Relaxed structures from a DFT study of an O vacancy near the interface of HfO2/SiO2 on Si(001)

They can include metastable forms and reference structures, such as a clean host or a free molecule. Learned potentials proposed many of the starting structures, and made any amorphous part.

A periodic cell (H8Hf66O259Si244, charge +2), relaxed in HSE06:
577
Lattice="10.8885 10.8885 0 -10.8885 10.8885 0 1.0762 -0.3654 37.9438" pbc="T T T"
O -8.009 13.619 0.142
O -2.611 18.99 0.131
O -2.542 8.106 0.21
O 2.879 13.599 0.179
Si -1.4 9.258 0.26
Si -6.837 14.744 0.28
Si 4.059 14.722 0.295
Si 2.04 17.908 0.349
Si -1.428 20.162 0.256
Si 1.623 1.729 0.417
Si 2.035 7.061 0.365
Si -6.769 9.377 0.414
Si 4.116 9.42 0.432
Si -3.666 6.972 0.502
Si 1.645 12.582 0.477
Si -1.69 3.566 0.619
Si -3.377 12.652 0.589
Si 7.531 12.673 0.572
Si -1.67 14.407 0.581
Si -3.578 18.019 0.953
Si 0.269 8.144 1.542
Si 0.257 19.017 1.504
Si -8.041 10.935 1.608
Si 3.037 5.459 1.711
Si -5.239 8.19 1.743
Si -2.382 10.887 1.722
Si 2.859 10.932 1.681
Si 8.499 10.903 1.728
Si -5.205 13.662 1.656
Si 5.701 13.658 1.662
Si 3.054 16.339 1.718
Si -2.558 5.38 1.799
Si -2.513 16.183 1.831
Si 0.125 2.758 1.853
Si 5.567 8.279 1.885
Si 0.127 13.635 1.871
Si -1.08 6.788 2.991
Si -9.352 9.525 2.977
Si 1.537 9.516 3.018
Si -3.842 9.563 3.048
Si -6.606 12.257 2.977
Si 4.304 12.274 3.001
Si -1.074 17.703 2.999
Si 1.575 4.156 3.071
Si -6.527 6.797 3.124
Si 7.08 9.614 3.12
Si 1.58 15.046 3.067
Si -1.077 1.29 3.197
Si -3.942 4.104 3.157
Si 4.321 6.772 3.173
Si -1.092 12.17 3.2
Si -3.971 14.972 3.177
Si -2.522 2.704 4.434
Si 0.226 5.486 4.44
Si -7.968 8.185 4.37
Si -2.467 8.157 4.364
Si 2.907 8.185 4.418
Si -5.246 10.909 4.38
Si 5.634 10.937 4.432
Si -7.945 13.623 4.373
Si -2.526 13.583 4.445
Si 2.942 13.628 4.387
Si 0.228 16.363 4.445
Si -2.462 19.048 4.401
Si -5.229 5.462 4.532
Si -10.61 10.824 4.489
Si 0.269 10.83 4.505
Si -5.23 16.347 4.558
Si -1.141 4.087 5.77
Si 4.26 4.068 5.809
Si -3.816 6.83 5.797
Si 1.568 6.833 5.798
Si -6.596 9.539 5.751
Si -1.144 9.49 5.795
Si 4.293 9.537 5.779
Si -3.901 12.243 5.782
Si -9.266 12.254 5.781
Si 1.619 12.256 5.79
Si 7.009 12.264 5.8
Si -1.149 14.973 5.775
Si 4.267 14.972 5.803
Si -3.819 17.717 5.819
Si 1.579 17.739 5.773
Si -1.124 20.388 5.807
Si 0.227 2.722 7.125
Si 2.921 5.465 7.139
Si -5.217 8.187 7.125
Si 5.673 8.189 7.147
Si -2.515 10.88 7.111
Si 8.381 10.883 7.12
Si -5.24 13.611 7.143
Si 0.225 13.613 7.131
Si 5.647 13.623 7.146
Si 2.918 16.359 7.129
Si -2.484 5.445 7.159
Si 0.21 8.156 7.171
Si -7.923 10.901 7.154
Si 2.959 10.906 7.168
Si -2.482 16.331 7.171
Si 0.224 19.042 7.171
Si -1.156 1.361 8.474
Si -3.877 4.085 8.497
Si 1.571 4.107 8.487
Si -6.585 6.811 8.481
Si -1.139 6.802 8.536
Si 4.304 6.804 8.492
Si -9.302 9.529 8.497
Si -3.855 9.543 8.493
Si 1.578 9.527 8.499
Si 7.041 9.546 8.503
Si -1.164 12.247 8.47
Si -6.565 12.261 8.522
Si 4.326 12.268 8.524
Si -3.881 14.966 8.498
Si 1.57 15.003 8.484
Si -1.132 17.693 8.537
Si 2.963 2.78 9.833
Si 0.176 10.868 9.824
Si 11.07 10.866 9.825
Si 8.359 13.595 9.848
Si 2.962 13.674 9.832
Si -5.234 5.448 9.854
Si 0.22 5.438 9.879
Si 5.658 5.443 9.86
Si -7.924 8.18 9.853
Si -2.517 8.176 9.871
Si 2.961 8.179 9.855
Si 8.378 8.175 9.876
Si -5.184 10.908 9.864
Si 5.705 10.912 9.867
Si -2.531 13.592 9.85
Si 0.222 16.328 9.882
Si 1.573 1.377 11.067
Si 1.57 12.267 11.063
Si -1.194 4.084 11.187
Si -3.896 6.819 11.211
Si 1.593 6.818 11.21
Si 6.996 6.817 11.213
Si -6.523 9.533 11.192
Si 4.365 9.532 11.191
Si -1.195 14.972 11.188
Si 1.596 17.709 11.21
Si 4.323 4.102 11.266
Si -1.177 9.537 11.256
Si 9.716 9.538 11.259
Si -3.854 12.244 11.28
Si 7.037 12.247 11.28
Si 4.324 14.995 11.263
Si 0.182 2.653 12.421
Si -7.91 10.972 12.394
Si 2.976 10.974 12.391
Si 0.181 13.541 12.421
Si -2.543 5.465 12.558
Si 2.973 5.516 12.598
Si -5.2 8.181 12.626
Si 0.227 8.172 12.566
Si 5.69 8.18 12.626
Si -5.204 13.616 12.65
Si 5.684 13.619 12.647
Si -2.541 16.353 12.563
Si 2.974 16.406 12.597
Si 0.229 19.061 12.569
Si -2.551 10.848 12.689
Si 8.339 10.849 12.689
Si 1.536 4.043 13.693
Si -9.212 9.605 13.731
Si 1.675 9.604 13.729
Si 1.536 14.933 13.691
Si -1.154 6.818 13.916
Si -6.603 12.202 13.921
Si -1.095 12.211 13.912
Si 4.286 12.204 13.917
Si 9.795 12.212 13.912
Si -1.151 17.707 13.919
Si -6.63 6.924 14.038
Si 4.258 6.923 14.039
Si -3.869 15.015 14.008
Si 7.02 15.016 14.005
Si -3.88 9.48 14.142
Si 7.011 9.481 14.141
Si 0.568 0.186 15.147
Si 2.625 2.52 15.053
Si 0.05 5.182 15.05
Si 0.568 11.074 15.146
Si 2.625 13.409 15.05
Si 0.052 16.07 15.052
Si -2.158 2.972 15.164
Si -7.604 8.777 15.208
Si 3.286 8.78 15.205
Si -5.785 10.402 15.223
Si 5.104 10.405 15.218
Si -2.157 13.861 15.165
Si -5.027 5.768 15.297
Si 5.861 5.768 15.301
Si -2.644 7.847 15.452
Si 8.246 7.847 15.454
O 1.569 1.395 15.587
O -1.044 4.085 15.648
O 1.569 12.284 15.583
O -1.042 14.974 15.648
O -3.821 6.765 15.754
O 7.068 6.765 15.752
H 0.834 5.806 16.137
H 0.838 16.691 16.139
O 3.044 3.339 16.39
O 3.041 14.226 16.389
O 0.324 10.251 16.544
O -2.721 13.096 16.492
O 8.167 13.093 16.49
O 0.322 21.137 16.543
H -5.504 10.829 16.623
H 5.384 10.832 16.619
O 5.132 5.399 16.709
O 2.505 8.664 16.673
O 5.126 16.284 16.701
O 2.498 19.543 16.673
O -1.974 8.108 16.937
O -1.977 18.994 16.941
Si 1.296 9.37 17.517
Si 1.292 20.255 17.517
Si 2.578 3.4 17.936
Si 2.578 14.285 17.935
O -4.427 14.423 17.905
O 6.463 14.426 17.897
O -0.855 5.933 17.977
Si -3.029 13.613 17.99
Si 7.857 13.612 17.987
O -0.851 16.822 17.98
O 1.061 4.002 18.063
Si 5.31 4.645 18.115
O 1.061 14.888 18.068
Si 5.308 15.533 18.107
Si -1.093 7.523 18.177
O 0.347 8.255 18.202
Si -1.097 18.41 18.182
O 0.34 19.15 18.211
O -1.676 3.495 18.472
O -8.236 12.807 18.549
O 2.655 12.803 18.548
O -1.675 14.386 18.475
O 3.818 4.22 18.615
Si -0.396 4.512 18.623
O 3.818 15.106 18.613
Si -0.395 15.401 18.628
O -8.918 10.272 18.673
O 1.965 10.272 18.68
O -3.405 12.386 18.945
O 7.474 12.389 18.944
O -4.953 5.571 19.279
O 5.938 5.567 19.291
Si -8.837 11.663 19.496
Si 2.054 11.664 19.5
O -1.859 7.77 19.615
O -1.869 18.648 19.619
O 0.546 1.27 19.871
O 0.55 12.167 19.876
O -4.226 10.088 19.964
O 6.657 10.087 19.965
O -0.188 4.748 20.198
Si -3.359 11.446 20.239
Si 7.522 11.448 20.238
O -0.188 15.636 20.204
O -1.77 11.155 20.467
O 9.11 11.151 20.459
Si -4.528 5.197 20.795
O -7.973 11.502 20.847
Si -4.522 16.082 20.807
O 2.918 11.503 20.851
Si -0.507 1.039 21.045
O -3.086 4.552 21.093
Si -0.501 11.936 21.05
O -3.08 15.436 21.103
Si -1.697 8.005 21.212
Si -1.702 18.887 21.215
Hf -4.907 8.806 21.274
Hf 5.987 8.806 21.28
O -5.628 15.06 21.442
O 5.255 15.061 21.428
O -4.541 6.672 21.49
O 6.354 6.667 21.507
O -0.55 8.97 21.63
O -3.838 12.122 21.617
O 7.045 12.122 21.618
O -0.551 19.851 21.619
O 3.236 5.781 21.676
O 3.231 16.67 21.663
Hf -1.189 4.48 21.805
Hf -1.183 15.373 21.815
O -0.863 2.426 21.888
O -6.751 8.25 21.903
O 4.146 8.248 21.902
O -0.857 13.32 21.897
O -3.056 8.564 22.019
O 7.835 8.562 22.03
O -1.579 6.591 22.059
O -1.583 17.477 22.07
O 2.824 3.176 22.172
Si 3.87 4.388 22.196
O 1.549 7.73 22.153
O 2.82 14.062 22.164
Si 3.864 15.276 22.182
O 1.54 18.611 22.151
O 0.155 0.296 22.327
O 0.17 11.196 22.332
Si 3.006 7.208 22.376
Si 2.998 18.093 22.372
O -5.488 10.272 22.555
O 5.414 10.266 22.566
Hf -7.783 11.947 22.753
Hf 3.109 11.952 22.759
O 0.37 4.825 23.141
Hf 0.696 9.262 23.127
Hf 0.683 20.138 23.127
O 0.379 15.724 23.154
Hf -3.328 6.652 23.302
O -8.312 9.982 23.274
O 2.594 9.987 23.281
Hf -3.326 17.534 23.32
Hf -4.333 11.753 23.497
Hf 6.555 11.76 23.502
O -6.026 12.838 23.554
O 4.861 12.839 23.563
O 1.566 1.843 23.722
O 1.578 12.741 23.743
O -4.439 5.032 23.806
O 3.822 15.503 23.841
O -4.433 15.914 23.834
Hf -0.469 1.564 23.931
O 3.827 4.613 23.854
O -2.052 4.888 23.937
Hf -0.462 12.458 23.94
O -5.026 7.623 24.035
O -2.495 12.881 23.998
O 8.386 12.889 23.99
O -2.046 15.767 23.95
O 3.327 18.106 24.047
O 3.335 7.226 24.05
O 5.869 7.618 24.058
Hf -6.463 9.205 24.099
Hf 4.438 9.206 24.115
Hf 1.823 3.852 24.168
Hf 1.831 14.747 24.171
Hf -0.477 6.061 24.705
O 0.561 7.858 24.66
O -0.239 10.646 24.739
O 10.616 10.633 24.732
Hf -0.48 16.934 24.736
O 0.562 18.727 24.666
O -2.176 7.461 24.764
O -2.178 18.329 24.797
O -4.689 10.166 24.866
O 6.21 10.178 24.88
Hf 5.025 5.934 24.993
Hf -3.405 14.505 25.004
Hf 7.481 14.519 24.986
Hf 5.023 16.828 24.973
O -7.197 11.238 25.062
O 3.682 11.257 25.087
O 0.091 3.081 25.253
O 0.096 13.988 25.258
O 1.357 5.509 25.446
O -4.343 12.579 25.505
O 6.548 12.588 25.515
O 1.356 16.383 25.476
Hf -6.377 13.098 25.679
Hf 4.516 13.106 25.703
O 2.689 3.026 25.893
O 2.69 13.944 25.921
O -5.32 14.912 25.942
O 5.575 14.926 25.904
Hf 2.14 7.342 26.003
O -7.209 8.79 26.011
O 3.688 8.8 26.017
Hf 2.141 18.211 26.019
O -4.203 6.299 26.311
O 6.685 6.287 26.349
O 3.737 6.048 26.513
O -2.287 9.781 26.502
O 3.748 16.928 26.515
O -1.111 6.025 26.59
O 8.615 9.745 26.552
O -1.109 16.907 26.629
Hf -4.073 10.65 26.716
Hf 6.837 10.66 26.727
Hf -2.596 7.596 26.758
Hf 8.297 7.563 26.793
Hf -0.371 10.447 26.785
Hf 10.524 10.453 26.78
O 1.438 0.787 26.855
O -2.921 3.779 26.887
O 1.27 9.155 26.872
Hf -7.882 10.49 26.89
Hf 3.01 10.499 26.91
O 1.448 11.708 26.941
O -2.921 14.648 26.899
O 1.249 20.002 26.889
O -0.965 12.368 27.023
O 9.906 12.358 27.046
Hf 0.915 2.735 27.145
Hf 0.91 13.643 27.138
O -6.228 11.811 27.336
O 4.665 11.824 27.352
O 6.447 8.861 27.528
O -4.402 8.844 27.552
Hf -4.395 4.945 27.862
Hf -4.407 15.805 27.894
O -0.921 7.959 28.009
O 1.92 6.926 28.064
O -3.661 12.024 28.149
O 1.92 17.769 28.097
O -0.924 18.78 28.109
O -0.532 3.932 28.192
O 7.227 12.05 28.167
O -0.541 14.807 28.209
O 2.203 3.825 28.314
Hf 8.831 13.415 28.348
Hf -2.049 13.377 28.351
O 4.883 14.586 28.397
O 2.176 14.68 28.406
Hf 3.36 5.496 28.489
O -2.87 6.188 28.529
O -6.025 14.589 28.475
Hf 3.383 16.324 28.484
O -2.872 17.03 28.572
Hf -0.939 5.883 28.718
O -5.68 6.415 28.829
O 5.206 6.421 28.844
Hf -0.946 16.739 28.786
O -8.133 9.716 28.854
O 2.754 9.728 28.883
O 10.615 10.324 28.871
O -0.283 10.355 28.87
Hf 0.816 8.534 28.971
Hf 0.825 19.388 28.976
Hf -5.332 12.767 29.163
Hf 5.543 12.785 29.167
O 0.902 1.896 29.346
Hf -5.152 8.351 29.366
Hf 5.743 8.367 29.352
O -3.641 14.324 29.367
O 7.249 14.374 29.389
O 0.808 12.841 29.538
O -5.529 10.489 29.646
O 5.365 10.538 29.64
O -7.2 12.4 29.873
O 3.658 12.449 29.893
O 0.158 6.954 30.108
Hf 2.347 2.995 30.182
O -1.736 12.703 30.25
O 9.232 12.785 30.244
O 0.182 17.809 30.227
O 7.41 8.352 30.267
Hf 2.292 13.886 30.294
O 2.888 5.117 30.381
O -3.55 8.239 30.371
O 3.117 15.931 30.415
Hf -7.329 10.389 30.5
Hf 3.592 10.392 30.522
Hf 10.858 11.424 30.548
Hf -0.056 11.359 30.615
O -1.373 4.648 30.771
O -1.366 15.468 30.808
O -6.529 8.479 30.888
O 4.422 8.507 30.881
O 0.865 9.375 30.89
O 0.942 20.285 30.876
O -5.069 13.346 31.222
O 5.825 13.375 31.233
Hf -3.011 14.067 31.334
Hf 7.896 14.161 31.36
O 1.919 0.867 31.6
O 1.04 3.69 31.647
O 1.902 11.774 31.68
Si 7.719 8.593 31.827
O 1.108 15.133 31.781
Si -3.193 8.446 31.926
O -3.856 15.817 31.873
Si -0.33 4.491 31.978
O 3.5 3.398 32.061
O -3.81 4.958 32.081
Hf 0.257 7.866 32.131
O 9.219 8.188 32.126
Si -0.426 15.469 32.106
Hf 0.29 18.865 32.114
O 2.411 7.186 32.243
O -1.736 7.881 32.187
O 7.394 10.111 32.243
O 3.464 14.128 32.152
O -3.456 9.983 32.316
O -1.046 11.012 32.321
O 9.867 11.06 32.26
O 2.336 18.03 32.309
Hf 2.456 5.171 32.443
Si 4.843 13.375 32.529
Si -6.072 13.485 32.505
Hf 2.886 16.06 32.498
O 0.34 5.811 32.613
O 6.607 7.661 32.63
O 3.16 9.788 32.646
O -7.718 9.852 32.704
O -3.116 12.621 32.678
O 7.811 12.689 32.665
O -4.398 7.624 32.759
Si 6.527 6.009 32.921
Hf 4.071 7.93 32.935
Hf -6.862 8.022 32.924
Si 8.399 11.218 32.904
O 4.282 11.889 32.87
O -6.662 12.008 32.874
O 4.89 6.016 33.015
Si -2.52 11.158 32.951
Si 2.738 11.299 33.011
Si -8.176 11.389 32.987
O 4.778 16.836 32.96
O -0.612 16.856 33.014
O -1.09 3.599 33.118
Si -4.45 5.984 33.103
O -0.975 14.293 33.113
O -5.448 14.186 33.836
O 0.301 8.708 33.923
O 5.418 14.131 33.855
O 0.475 19.701 33.922
O -3.223 16.754 34.127
O 1.916 0.805 34.319
O 2.494 5.239 34.401
O 2.005 11.521 34.392
O 2.341 16.147 34.395
Si -1.635 16.931 34.403
O -3.669 5.867 34.515
O 8.286 10.965 34.52
O -2.66 10.946 34.569
Si -0.876 3.444 34.767
O 3.431 7.664 34.803
Si -0.779 14.169 34.769
O 3.528 18.483 34.793
O 0.654 2.911 35.112
O -1.375 18.329 35.129
O 0.709 13.606 35.156
O 3.505 2.541 35.342
O -1.247 4.908 35.326
O -1.605 7.463 35.261
O -2.025 13.344 35.332
O 8.841 13.379 35.298
O -1.031 15.698 35.265
Si 2.48 6.488 35.424
Si -0.111 8.137 35.364
O 3.533 13.327 35.374
Si 5.147 13.624 35.4
Si -5.762 13.699 35.374
Si 2.523 17.365 35.441
Si 0.036 19.145 35.356
Si 1.976 1.965 35.461
Si -2.381 6.068 35.502
O 6.25 12.427 35.539
O -4.666 12.49 35.546
Si 2.035 12.691 35.513
Si -3.07 12.118 35.596
Si 7.862 12.113 35.572
O 0.965 6.986 35.715
O 1.106 18.04 35.82
O -0.06 9.212 36.61
O 5.455 14.647 36.63
O -5.437 14.711 36.621
O -0.104 20.176 36.618
O 1.894 1.253 36.912
O 2.912 5.931 36.89
O 2.956 16.745 36.877
O -3.024 6.01 36.987
O 1.944 12.015 36.975
H -5.05 9.578 37.142
O -2.757 11.641 37.096
O 8.197 11.639 37.07
H -0.134 3.618 37.232
H 5.903 9.601 37.193
H -0.114 14.539 37.223
O -6.788 7.888 37.888
O 4.157 7.89 37.906
